Relaxed structures: amorphous SiO2/HfO2 with an oxide layer of 75% Sc and 25% W

Each slab has the added oxide between SiO2 below and HfO2 above. Learned potentials melted, quenched and relaxed it. DFT then relaxed only its middle, for up to 12 steps.

A slab (Hf24O111Sc6Si24W2), relaxed in r2SCAN:
167
Lattice="10.5 0 0 0 10.5 0 0 0 29" pbc="T T F"
O 8.124 0.929 5.14
O 9.106 3.44 5.34
O 7.974 6.078 5.284
O 0.269 1.223 5.412
O 7.489 8.835 5.357
O 5.513 0.102 5.453
Si 9.298 1.867 5.778
Si 7.098 10.354 5.801
O 2.879 0.58 5.952
O 4.642 2.486 6.044
Si 7.268 7.373 6.037
Si 8.251 4.642 6.062
O 5.643 7.14 6.077
O 1.047 9.253 6.216
Si 1.318 0.357 6.332
Si 4.408 0.924 6.336
O 6.774 4.021 6.262
O 4.247 4.987 6.299
O 2.831 7.26 6.396
Si 5.257 3.793 6.731
Si 4.265 6.544 6.719
Si 1.547 7.996 7.122
O 7.22 0.104 7.413
O 9.171 1.807 7.398
O 0.276 7.023 7.405
O 9.016 5.047 7.451
O 8.074 7.434 7.471
O 4.71 0.629 7.926
O 1.049 0.831 7.869
Si 9.333 6.546 8.025
O 5.75 8.758 8.23
O 5.366 3.629 8.343
O 4.401 6.579 8.341
O 2.059 8.61 8.53
Si 6.03 10.327 8.467
Si 10.263 1.562 8.55
O 2.837 3.448 8.903
O 0.19 2.944 9.229
Si 5.217 7.633 9.269
O 9.828 0.329 9.542
Si 4.338 3.449 9.578
O 9.139 6.594 9.639
Si 1.504 3.644 9.846
O 6.309 0.264 9.98
Si 2.527 8.674 10.049
O 6.5 7.112 10.108
O 1.085 5.184 10.157
O 4.084 8.253 10.256
O 4.447 2.05 10.356
Si 8.037 7.259 10.65
O 4.566 4.637 10.678
O 1.564 7.644 10.795
O 8.435 8.835 10.768
O 2.22 10.09 10.783
Si 9.321 10.184 10.928
Si 5.398 1.012 11.139
O 1.779 3 11.294
Si 1.367 6.193 11.412
O 8.575 0.927 11.549
O 4.598 10.396 11.949
O 10.476 9.773 12.04
O 6.322 1.934 12.101
O 8.049 6.476 12.097
Si 4.177 5.025 12.221
O 2.695 5.701 12.174
Si 1.55 10.137 12.265
O 0.195 6.384 12.514
Si 7.819 1.763 12.677
O 8.559 3.166 12.882
O 5.165 6.101 12.899
O 1.798 0.973 13.118
O 3.96 3.694 13.123
Hf 2.172 2.89 13.15
Sc 9.306 4.927 13.159
O 2.076 8.967 13.303
Sc 6.745 6.851 13.624
O 6.318 8.847 13.593
Sc 4.277 9.456 13.595
O 0.683 4.015 13.872
O 7.79 0.746 13.957
O 4.586 0.851 14.329
Hf 0.384 7.979 14.256
O 8.798 8.729 14.358
Si 7.507 9.711 14.405
O 7.656 5.142 14.546
O 1.812 6.699 14.921
O 9.776 6.242 14.973
Hf 1.093 5.051 15.558
O 4.212 9.177 15.744
O 6.697 9.974 15.831
O 2.569 3.798 16.048
O 0.645 8.721 16.041
W 4.867 0.727 16.079
O 6.927 6.987 16.059
W 8.336 5.723 16.169
O 9.713 4.169 16.297
O 5.705 2.258 16.561
O 3.24 0.891 16.766
Sc 2.526 9.095 17.012
O 9.151 6.864 17.391
Hf 6.176 8.587 17.36
O 7.827 4.707 17.764
O 4.694 5.024 17.833
O 1.123 5.164 17.777
O 1.021 10.322 17.82
O 5.3 10.347 17.845
Sc 10.12 8.782 17.947
Hf 2.935 3.947 17.976
O 8.119 9.479 18.021
O 4.364 7.848 18.136
Sc 6.073 3.499 18.238
Hf 10.069 3.611 18.193
O 1.596 7.879 18.434
O 9.43 1.854 18.683
O 1.363 2.761 18.724
O 4.193 2.666 18.883
O 6.661 7.332 18.957
O 6.661 1.939 19.264
Hf 4.813 6.322 19.33
Hf 8.072 0.455 19.388
Hf 1.056 0.865 19.398
Hf 8.202 6.207 19.413
Hf 4.795 0.856 19.496
Hf 1.033 6.375 19.45
O 9.796 7.411 19.693
O 9.857 4.803 19.817
O 2.907 5.32 19.783
O 2.909 0.051 19.872
O 6.407 4.958 19.931
O 9.951 10.166 19.952
O 6.349 10.048 20.063
O 1.157 0.889 21.576
O 4.657 0.896 21.573
O 8.157 0.896 21.575
O 1.161 6.139 21.58
O 4.658 6.148 21.578
O 8.157 6.149 21.58
O 1.16 3.613 21.771
O 4.659 3.621 21.774
O 8.162 3.623 21.768
O 1.158 8.863 21.762
O 4.659 8.87 21.775
O 8.157 8.87 21.774
Hf 2.908 4.735 22.063
Hf 6.41 4.739 22.059
Hf 9.912 4.737 22.062
Hf 2.907 9.983 22.055
Hf 6.408 9.987 22.061
Hf 9.909 9.986 22.056
Hf 1.158 2.146 23.162
Hf 4.657 2.148 23.159
Hf 8.158 2.152 23.157
Hf 1.158 7.401 23.16
Hf 4.657 7.398 23.164
Hf 8.158 7.402 23.165
O 2.907 0.853 23.527
O 6.405 0.858 23.53
O 9.907 0.856 23.528
O 2.911 6.106 23.534
O 6.406 6.108 23.533
O 9.909 6.108 23.533
O 2.906 3.295 23.591
O 6.411 3.299 23.583
O 9.909 3.298 23.588
O 2.903 8.548 23.586
O 6.408 8.55 23.592
O 9.912 8.55 23.584

A slab (Hf24O111Sc6Si24W2), relaxed in r2SCAN:
167
Lattice="10.5 0 0 0 10.5 0 0 0 29" pbc="T T F"
O 7.371 4.934 5.144
O 4.651 5.591 5.116
O 6.246 7.569 5.33
O 1.428 1.684 5.391
O 9.384 2.866 5.385
O 2.756 3.813 5.352
Si 6.162 5.963 5.633
O 9.777 0.232 5.655
O 4.251 1.66 5.817
Si 3.29 5.213 5.934
O 2.093 6.323 5.946
Si 10.389 1.69 5.959
Si 2.782 2.344 6.04
O 6.855 2.518 5.995
Si 8.045 3.649 5.972
O 6.211 10.37 5.956
O 8.3 8.687 6.104
O 0.492 8.458 6.293
Si 6.706 8.83 6.276
Si 5.757 1.38 6.431
Si 9.676 9.382 6.539
Si 1.117 7.121 6.985
O 6.214 5.723 7.238
O 8.59 4.231 7.412
O 3.717 4.89 7.464
O 10.267 6.33 7.471
O 10.495 1.789 7.591
O 2.528 2.356 7.658
O 6.161 8.542 7.773
O 5.701 1.542 8.043
O 9.468 9.701 8.11
Si 9.78 4.975 8.237
O 0.676 4.146 8.275
Si 5.046 5.304 8.27
O 2.06 7.514 8.256
Si 1.121 2.605 8.432
O 5.514 4.01 9.134
O 4.759 6.661 9.118
Si 5.952 7.778 9.182
Si 5.739 2.413 9.389
Si 9.854 9.621 9.645
O 9.312 5.508 9.709
O 7.172 6.862 9.703
Si 1.866 8.046 9.799
O 0.944 9.386 9.815
O 1.223 2.049 9.931
O 7.159 2.125 10.08
O 9.265 8.241 10.202
O 4.581 1.802 10.316
O 5.68 8.884 10.325
O 9.198 0.348 10.43
Si 8.611 6.802 10.378
O 1.22 6.784 10.626
O 3.168 8.56 10.584
O 9.474 2.916 10.798
Si 8.417 1.695 10.97
Si 0.526 2.683 11.262
O 1.201 4.147 11.409
Si 4.499 8.882 11.429
Si 4.24 1.448 11.842
Si 1.514 5.666 11.774
O 8.627 6.772 12.039
O 2.725 1.746 12.157
O 3.041 5.816 12.198
O 4.545 10.328 12.191
O 8.073 1.393 12.511
O 0.308 1.814 12.638
O 4.713 7.786 12.595
O 5.191 2.237 12.884
O 0.469 5.978 13.015
Si 4.077 6.45 13.29
W 9.771 7.358 13.415
O 0.64 8.483 13.555
O 5.125 5.299 13.664
Sc 9.367 0.775 13.775
O 8.737 9.129 13.94
Sc 1.924 1.752 13.957
Hf 4.98 3.456 14.408
O 2.64 10.399 14.402
O 2.896 3.476 14.498
O 3.222 6.868 14.602
Sc 4.612 10.314 14.725
O 9.187 6.712 14.938
O 6.183 9.114 14.851
O 0.2 1.474 15.233
Si 7.685 9.423 15.188
O 6.785 3.507 15.344
Sc 2.108 8.603 15.283
O 7.919 0.555 15.399
O 5.071 1.522 15.602
Sc 2.34 5.136 15.735
O 1.186 6.774 15.979
O 0.737 4.162 16.294
O 3.845 9.228 16.395
Hf 6.848 2.029 16.507
O 4.215 4.204 16.468
O 8.194 8.68 16.598
O 0.636 9.134 16.637
Hf 10.046 7.33 16.774
Hf 0.007 2.544 16.866
O 8.665 2.305 17.559
O 9.268 5.817 17.788
O 6.156 0.407 18.026
O 2.847 5.572 17.979
O 2.471 0.494 18.149
O 5.809 5.658 18.14
O 5.744 2.996 18.2
W 4.446 4.463 18.208
Hf 4.162 9.735 18.233
Hf 7.613 9.437 18.473
Sc 0.916 9.57 18.53
O 9.438 10.348 18.491
O 0.58 2.434 18.861
O 0.365 7.613 18.882
O 5.684 8.5 18.892
O 2.813 8.486 19.102
O 3.518 3.274 19.363
O 8.04 7.807 19.502
Hf 9.433 6.243 19.648
Hf 2.302 6.62 19.613
Hf 9.356 1.52 19.659
Hf 2.354 1.657 19.735
Hf 6.132 1.667 19.765
Hf 6.181 6.757 19.772
O 7.782 2.655 20.05
O 4.231 0.555 20.107
O 4.232 5.777 20.133
O 7.574 0.16 20.2
O 0.746 5.446 20.248
O 0.759 0.339 20.279
O 7.65 5.45 20.278
O 2.453 1.481 21.867
O 5.947 1.48 21.861
O 9.456 1.483 21.859
O 2.453 6.73 21.863
O 5.951 6.731 21.863
O 9.454 6.734 21.86
O 2.451 4.208 22.057
O 5.948 4.209 22.052
O 9.45 4.211 22.053
O 2.454 9.456 22.055
O 5.949 9.459 22.059
O 9.453 9.463 22.055
Hf 0.704 0.079 22.348
Hf 7.701 0.076 22.346
Hf 0.7 5.328 22.346
Hf 4.2 5.328 22.348
Hf 7.7 5.328 22.346
Hf 4.201 0.077 22.352
Hf 2.451 2.744 23.448
Hf 5.949 2.742 23.442
Hf 9.451 2.741 23.441
Hf 2.451 7.992 23.446
Hf 5.951 7.992 23.447
Hf 9.452 7.995 23.443
O 0.701 1.453 23.818
O 4.202 1.454 23.821
O 7.702 1.453 23.812
O 0.701 6.705 23.815
O 4.2 6.703 23.818
O 7.702 6.703 23.815
O 0.698 3.894 23.872
O 4.201 3.895 23.874
O 7.698 3.892 23.868
O 0.702 9.146 23.872
O 4.2 9.144 23.879
O 7.701 9.144 23.872

A slab (Hf24O111Sc6Si24W2), relaxed in r2SCAN:
167
Lattice="10.5 0 0 0 10.5 0 0 0 30" pbc="T T F"
O 0.847 8.879 5.474
O 0.932 1.259 5.69
O 0.265 6.257 5.801
O 2.784 7.264 5.816
Si 1.23 7.497 6.244
Si 0.783 10.255 6.325
O 1.045 3.868 6.395
O 5.348 8.243 6.426
O 8.918 4.305 6.463
O 4.71 5.647 6.554
Si 10.377 4.962 6.708
Si 4.135 7.156 6.673
Si 1.398 2.364 6.819
O 9.794 10.191 6.921
O 8.168 1.87 7.045
O 2.973 2.084 7.12
O 4.761 0.127 7.21
O 6.418 3.913 7.241
O 2.071 10.156 7.343
Si 7.937 3.423 7.418
O 7.31 9.97 7.426
Si 5.804 9.42 7.494
Si 8.584 0.428 7.668
Si 3.33 0.616 7.75
Si 5.347 4.935 7.87
O 1.03 7.616 7.874
O 0.608 2.029 8.2
O 3.703 7.353 8.232
O 10.328 5.417 8.27
O 4.253 4.157 8.779
O 5.888 6.121 8.892
O 8.192 3.64 8.991
Si 0.256 6.779 9.039
O 5.713 8.797 8.998
O 9.165 0.664 9.19
Si 4.938 7.411 9.288
O 3.46 0.611 9.357
Si 10.361 1.697 9.641
O 9.532 7.56 9.76
O 1.295 6.289 10.185
Si 4.553 3.83 10.345
O 1.143 1.197 10.53
O 6.098 3.298 10.469
Si 2.763 1.34 10.597
Si 7.803 3.265 10.579
O 9.613 2.728 10.674
O 3.368 2.8 10.704
O 4.815 7.524 10.889
O 4.13 5.093 11.246
Si 9.206 7.92 11.334
O 8.191 4.645 11.396
O 8.468 9.316 11.531
Si 1.113 6.235 11.791
O 3.164 0.667 12.027
O 7.938 7.022 11.95
O 7.761 2.33 12.095
Si 4.468 6.454 12.122
O 0.063 7.469 12.138
Sc 6.656 8.867 12.317
O 0.536 4.877 12.433
O 2.594 6.598 12.427
Si 7.483 5.578 12.55
O 6.164 0.199 12.636
O 5.907 5.702 12.719
Sc 9.656 3.559 12.761
Si 7.028 1.4 13.233
O 4.561 7.657 13.292
O 0.258 1.391 13.491
O 2.379 2.805 13.455
O 1.824 9.651 13.51
W 2.162 0.967 13.563
O 8.258 4.956 13.832
Hf 2.699 7.954 14.119
O 8.233 0.812 14.181
O 6.102 2.365 14.194
O 7.395 8.46 14.16
Si 9.657 1.345 14.755
O 9.439 2.969 14.934
Sc 2.773 4.097 14.886
O 3.186 0.839 15.013
O 2.332 6.082 15.13
O 0.762 7.971 15.132
O 3.533 8.59 15.728
Si 5.727 2.538 15.763
O 10.243 5.553 15.76
O 10.294 0.471 15.903
O 4.388 3.464 15.941
Hf 8.556 4.637 15.945
Si 0.959 6.557 15.922
W 7.382 8.075 15.883
O 7.266 6.274 16.035
O 5.621 1.105 16.529
O 6.909 3.408 16.523
O 1.893 3.869 16.551
O 8.887 8.627 16.624
O 6.017 8.926 16.576
Sc 0.401 9.271 16.713
Hf 4.051 10.174 16.654
O 1.068 7.084 17.443
O 2.177 10.406 17.433
Hf 3.229 3.874 17.935
O 8.443 4.907 18.119
O 4.82 5.258 18.264
Hf 6.531 4.141 18.529
O 4.76 9.952 18.539
O 10.234 1.984 18.601
O 4.898 2.577 18.604
Sc 6.328 0.821 18.812
O 0.14 9.412 18.76
Hf 1.19 0.724 19.044
O 2.366 2.494 19.117
O 7.314 2.553 19.436
O 2.526 5.197 19.377
Sc 1.346 6.816 19.364
O 7.98 0.123 19.621
O 8.171 7.652 19.551
O 2.979 7.707 19.793
O 6.77 5.339 20.11
Hf 8.656 5.818 20.128
Hf 9.147 2.206 20.167
Hf 4.351 5.913 20.162
Hf 9.215 9.172 20.164
Hf 4.067 9.281 20.287
O 2.694 0.315 20.396
Hf 3.895 2.107 20.36
O 9.825 4.084 20.635
O 5.28 0.623 20.718
O 10.415 7.327 20.716
O 10.382 0.576 20.783
O 4.687 3.985 20.796
O 5.251 7.64 20.796
O 3.858 2.296 22.399
O 9.105 2.294 22.396
O 3.853 5.787 22.401
O 9.102 5.787 22.403
O 3.856 9.287 22.402
O 9.105 9.284 22.401
O 1.131 2.29 22.596
O 6.382 2.289 22.591
O 1.128 5.789 22.605
O 6.379 5.788 22.598
O 1.13 9.287 22.599
O 6.38 9.288 22.596
Hf 0.019 0.539 22.883
Hf 5.268 0.539 22.885
Hf 0.015 4.038 22.888
Hf 5.265 4.038 22.884
Hf 0.016 7.538 22.891
Hf 5.265 7.536 22.885
Hf 2.603 2.289 23.983
Hf 7.852 2.289 23.98
Hf 2.602 5.787 23.988
Hf 7.851 5.787 23.986
Hf 2.601 9.287 23.986
Hf 7.851 9.287 23.984
O 9.144 0.541 24.35
O 1.456 0.539 24.409
O 3.896 0.541 24.355
O 6.705 0.54 24.409
O 1.453 4.037 24.415
O 3.894 4.038 24.358
O 6.703 4.037 24.409
O 9.144 4.037 24.36
O 1.453 7.54 24.419
O 3.893 7.537 24.356
O 6.702 7.539 24.412
O 9.143 7.538 24.361
